Relaxed point defects in VMg3O4 (Pm-3m)

Each is one defect in a periodic cell, named by the atoms that it adds and removes. Nearby atoms may have rearranged, and its site needn't be the most stable one. Unless it was free, the lattice is the bulk crystal's, which may come from another functional.

One V vacancy (Mg36O48V11, net moment 1 μB), relaxed in r2SCAN+U:
95
Lattice="-4.2434 8.4869 -4.2434 8.4869 4.2434 -4.2434 -12.7303 -12.7303 0" pbc="T T T"
Mg -2.125 6.363 -8.482
Mg 2.186 10.672 -8.482
O -10.605 -2.121 -6.366
O -6.365 -2.119 -6.364
Mg -8.488 -2.05 -6.433
Mg -10.546 -0.002 -6.423
Mg -6.436 0.001 -6.434
O -4.233 -0.004 -6.376
Mg -8.489 2.059 -6.402
O -6.371 2.122 -6.372
Mg -4.25 2.106 -6.377
O -2.12 2.117 -6.367
Mg -0.002 2.123 -6.363
O -0.005 4.244 -6.351
Mg 2.115 4.245 -6.358
Mg -2.136 4.251 -6.353
O -2.126 6.364 -6.362
Mg -0.012 6.376 -6.355
O 2.125 6.361 -6.363
O 0.009 8.489 -6.356
Mg 2.134 8.494 -6.38
O 4.255 8.471 -6.386
O -8.489 0.007 -6.263
Mg -6.363 4.245 -6.344
O -4.253 4.228 -6.349
O -10.583 -4.242 -4.25
V -8.458 -4.242 -4.259
Mg -10.599 -2.111 -4.255
Mg -6.39 -2.092 -4.254
O -0.002 -2.124 -4.252
O -2.113 -0.005 -4.254
V 0.001 -0.004 -4.264
O 2.109 -0.001 -4.252
O -8.481 -6.365 -4.247
Mg -6.32 -6.448 -4.244
O -4.243 -6.169 -4.242
O -14.748 -4.24 -4.245
V -12.707 -4.24 -4.247
O -6.277 -4.222 -4.247
V -4.243 -4.227 -4.242
O -2.207 -4.221 -4.241
V -0.015 -4.243 -4.241
Mg -14.893 -2.201 -4.244
O -4.243 -2.18 -4.244
O -12.73 -2.119 -4.245
O -8.481 -2.121 -4.241
Mg -2.094 -2.095 -4.235
O -10.613 0.002 -4.234
V -8.493 0.002 -4.222
O -6.374 -0.002 -4.235
V -4.243 -0.015 -4.244
V 4.241 0 -4.242
O -8.492 2.119 -4.235
Mg -6.377 2.111 -4.248
O -4.243 2.104 -4.244
Mg -2.113 2.109 -4.238
O -0.001 2.118 -4.247
Mg 2.112 2.112 -4.232
O 4.232 2.124 -4.239
O -6.363 4.23 -4.244
V -4.245 4.215 -4.244
O -2.131 4.229 -4.241
V -0.01 4.244 -4.231
O 2.112 4.242 -4.239
V 4.224 4.241 -4.241
O 6.264 4.244 -4.24
O -4.244 6.241 -4.244
Mg -2.188 6.432 -4.246
O 0.007 6.369 -4.243
Mg 2.125 6.368 -4.248
O -4.243 -4.231 -2.154
O 0 0.004 -2.223
O -12.733 -8.474 -2.083
Mg -10.616 -8.491 -2.127
O -8.503 -8.487 -2.128
O -10.608 -6.363 -2.123
Mg -8.475 -6.375 -2.131
O -6.361 -6.361 -2.131
Mg -12.74 -6.349 -2.149
Mg -10.6 -4.242 -2.132
O -8.475 -4.245 -2.138
Mg -6.356 -4.248 -2.115
O -6.365 -2.12 -2.124
Mg -4.235 -2.11 -2.093
O -2.123 -2.121 -2.122
Mg 0.001 -2.053 -2.056
O -4.251 -0.006 -2.113
Mg -2.053 -0.003 -2.053
Mg 2.059 -0.002 -2.06
Mg -4.234 2.104 -2.115
O -2.116 2.12 -2.115
Mg -0.001 2.055 -2.081
O 2.113 2.127 -2.113
Mg 4.246 2.121 -2.123
Mg -2.124 4.246 -2.143
